Relaxed structures from a DFT study of Al(Me-amd)I2 adsorbed on Al/Co-terminated CoAl(110)

They can include metastable forms and reference structures, such as a clean host or a free molecule. Learned potentials proposed many of the starting structures, and made any amorphous part.

A slab (Al33C4Co32H9I2N2), relaxed in rev-vdW-DF2 with the first 32 atoms held:
82
Lattice="9.8332 0 0 -3.2777 9.2708 0 0 0 25" pbc="T T F"
Al 0 0 6
Co 2.458 0 6
Al 4.917 0 6
Co 7.375 0 6
Co -0.819 2.318 6
Al 1.639 2.318 6
Co 4.097 2.318 6
Al 6.555 2.318 6
Al -1.639 4.635 6
Co 0.819 4.635 6
Al 3.278 4.635 6
Co 5.736 4.635 6
Co -2.458 6.953 6
Al 0 6.953 6
Co 2.458 6.953 6
Al 4.917 6.953 6
Co 0.819 1.159 8.007
Al 3.278 1.159 8.007
Co 5.736 1.159 8.007
Al 8.194 1.159 8.007
Al 0 3.477 8.007
Co 2.458 3.477 8.007
Al 4.917 3.477 8.007
Co 7.375 3.477 8.007
Co -0.819 5.794 8.007
Al 1.639 5.794 8.007
Co 4.097 5.794 8.007
Al 6.555 5.794 8.007
Al -1.639 8.112 8.007
Co 0.819 8.112 8.007
Al 3.278 8.112 8.007
Co 5.736 8.112 8.007
Al 4.923 0.01 10.027
Co 7.361 0.014 10.008
Al 1.638 2.318 10.001
Co 4.114 2.309 10.007
Co 8.996 2.326 10.008
Co 0.803 4.643 9.996
Al 3.271 4.64 9.993
Co 5.75 4.622 10.007
Al 8.187 4.626 10.027
Co -2.446 6.941 9.996
Al 0 6.953 10.045
Co 2.446 6.966 9.996
Al 4.916 6.953 10.001
Al -3.272 9.267 9.993
Co -0.804 9.263 9.996
Al 6.555 2.318 10.077
Co 0.814 1.13 11.918
Co 2.463 3.506 11.918
Co 4.071 5.78 11.918
Co 5.761 8.127 11.918
Co -0.857 5.742 11.987
Co 0.855 8.164 11.987
Co 5.726 1.147 12.13
Al 8.236 1.129 12.075
Al 3.198 1.219 12.069
Al 0.078 3.417 12.069
Al 4.874 3.507 12.069
Co 7.383 3.489 12.13
Al 1.638 5.795 12.097
Al 6.473 5.849 12.069
Al -1.639 8.112 12.097
Al 3.36 8.058 12.069
Al 6.547 2.324 14.058
I -1.492 4.842 14.31
I 1.492 9.061 14.309
H 3.979 4.145 15.216
H 9.096 0.519 15.316
N 5.634 2.967 15.636
N 7.424 1.7 15.657
C 4.512 3.754 16.094
C 8.524 0.916 16.166
C 6.519 2.335 16.413
H 3.793 3.153 16.68
H 4.83 4.618 16.704
H 8.178 0.057 16.77
H 9.214 1.52 16.784
C 6.523 2.322 17.907
H 6.467 1.286 18.274
H 7.466 2.747 18.283
H 5.684 2.894 18.32

A slab (Al33C4Co32H9I2N2), relaxed in rev-vdW-DF2 with the first 32 atoms held:
82
Lattice="9.8332 0 0 -3.2777 9.2708 0 0 0 25" pbc="T T F"
Al 0 0 6
Co 2.458 0 6
Al 4.917 0 6
Co 7.375 0 6
Co -0.819 2.318 6
Al 1.639 2.318 6
Co 4.097 2.318 6
Al 6.555 2.318 6
Al -1.639 4.635 6
Co 0.819 4.635 6
Al 3.278 4.635 6
Co 5.736 4.635 6
Co -2.458 6.953 6
Al 0 6.953 6
Co 2.458 6.953 6
Al 4.917 6.953 6
Co 0.819 1.159 8.007
Al 3.278 1.159 8.007
Co 5.736 1.159 8.007
Al 8.194 1.159 8.007
Al 0 3.477 8.007
Co 2.458 3.477 8.007
Al 4.917 3.477 8.007
Co 7.375 3.477 8.007
Co -0.819 5.794 8.007
Al 1.639 5.794 8.007
Co 4.097 5.794 8.007
Al 6.555 5.794 8.007
Al -1.639 8.112 8.007
Co 0.819 8.112 8.007
Al 3.278 8.112 8.007
Co 5.736 8.112 8.007
Al 4.923 0.01 10.027
Co 7.361 0.014 10.008
Al 1.638 2.317 10.001
Co 4.114 2.309 10.007
Co 8.996 2.326 10.007
Co 0.803 4.643 9.996
Al 3.271 4.64 9.993
Co 5.749 4.622 10.007
Al 8.187 4.626 10.027
Co -2.446 6.941 9.996
Al -0.001 6.952 10.045
Co 2.445 6.965 9.996
Al 4.916 6.953 10.001
Al -3.272 9.267 9.993
Co -0.804 9.263 9.996
Al 6.555 2.317 10.077
Co 0.813 1.13 11.918
Co 2.462 3.505 11.918
Co 4.071 5.78 11.918
Co 5.761 8.127 11.918
Co -0.858 5.741 11.988
Co 0.855 8.163 11.986
Co 5.726 1.146 12.131
Al 8.235 1.129 12.074
Al 3.198 1.218 12.069
Al 0.078 3.417 12.069
Al 4.873 3.506 12.07
Co 7.383 3.489 12.128
Al 1.638 5.794 12.097
Al 6.472 5.849 12.069
Al -1.64 8.111 12.097
Al 3.359 8.057 12.069
Al 6.554 2.33 14.057
I -1.496 4.839 14.312
I 1.489 9.056 14.307
H 3.991 4.149 15.235
H 9.1 0.508 15.3
N 5.625 2.937 15.64
N 7.418 1.673 15.651
C 8.48 0.833 16.148
C 4.465 3.665 16.101
C 6.486 2.263 16.41
H 3.713 3.001 16.562
H 4.816 9.196 16.647
H 4.73 4.457 16.823
H 9.136 1.368 16.859
C 6.421 2.144 17.897
H 6.195 1.102 18.175
H 7.396 2.393 18.342
H 5.652 2.797 18.323

A slab (Al33C4Co32H9I2N2), relaxed in rev-vdW-DF2 with the first 32 atoms held:
82
Lattice="9.8332 0 0 -3.2777 9.2708 0 0 0 25" pbc="T T F"
Al 0 0 6
Co 2.458 0 6
Al 4.917 0 6
Co 7.375 0 6
Co -0.819 2.318 6
Al 1.639 2.318 6
Co 4.097 2.318 6
Al 6.555 2.318 6
Al -1.639 4.635 6
Co 0.819 4.635 6
Al 3.278 4.635 6
Co 5.736 4.635 6
Co -2.458 6.953 6
Al 0 6.953 6
Co 2.458 6.953 6
Al 4.917 6.953 6
Co 0.819 1.159 8.007
Al 3.278 1.159 8.007
Co 5.736 1.159 8.007
Al 8.194 1.159 8.007
Al 0 3.477 8.007
Co 2.458 3.477 8.007
Al 4.917 3.477 8.007
Co 7.375 3.477 8.007
Co -0.819 5.794 8.007
Al 1.639 5.794 8.007
Co 4.097 5.794 8.007
Al 6.555 5.794 8.007
Al -1.639 8.112 8.007
Co 0.819 8.112 8.007
Al 3.278 8.112 8.007
Co 5.736 8.112 8.007
Co 2.436 0.006 10.006
Al 4.913 0.004 9.998
Co -0.801 2.292 10.015
Al 1.633 2.308 10.03
Co 4.084 2.33 9.989
Al 6.551 2.322 10
Al -1.635 4.629 9.998
Co 0.831 4.627 9.992
Al 3.28 4.645 10.027
Co 5.726 4.647 9.994
Al 0.004 6.949 9.995
Co 2.472 6.949 9.994
Al 4.921 6.966 10.033
Co 7.36 6.962 10.003
Co 4.11 9.268 10.014
Al 6.554 9.269 10.089
Co 5.721 1.185 11.925
Co 7.36 3.471 11.916
Co -0.804 5.797 11.919
Co 0.797 8.11 11.91
Al 3.324 1.134 12.048
Co 2.445 3.489 11.951
Co 4.116 5.845 11.991
Al 8.144 1.189 12.106
Al -0.057 3.514 12.06
Al 4.926 3.485 12.093
Al 6.627 5.743 12.062
Al 1.626 5.826 12.096
Al -1.618 8.067 12.068
Co 5.712 8.111 12.143
Al 3.188 8.173 12.073
Co 0.85 1.202 12.155
H 2.465 3.312 13.964
Al 9.781 0.044 14.117
N 1.606 1.353 14.225
I 4.814 6.718 14.301
C 1.797 2.734 14.664
H 0.824 3.244 14.717
C 2.207 0.367 14.966
N -1.775 8.518 14.963
H -0.295 7.028 15.24
H -1.979 6.466 15.277
H 0.904 8.984 15.338
H 4 1.472 15.463
C -1.312 7.285 15.575
C 3.508 0.518 15.681
H 2.264 2.793 15.66
I 8.324 1.109 15.952
H -1.323 7.367 16.675
H 3.379 0.404 16.769
